Relaxed surfaces of Ti5B8Hg (R-3m)

Miller indices refer to the conventional cell with roughly a = 3.0 Å, c = 52.6 Å. A slab's termination, or an adsorbate's site, needn't be the most stable one. Unless it was free, the lattice is the bulk crystal's, which may come from another functional.

A (0001) slab (8 B, 1 Hg and 5 Ti atoms), relaxed in r2SCAN with the first 6 atoms held:
14
Lattice="3.0361 0 0 -1.518 2.6293 0 0 0 29.8256" pbc="T T F"
Ti 1.518 0.876 12.881
B 0 0 14.495
B 0 1.753 14.493
Ti 1.518 0.876 16.104
B 0 0 17.715
B 0 1.753 17.712
Hg 0 0 7.356
Ti 1.518 0.876 9.734
B 0 0 11.265
B 0 1.753 11.257
Ti 1.518 0.876 19.326
B 0 0 20.946
B 0 1.753 20.945
Ti 1.518 0.876 22.473
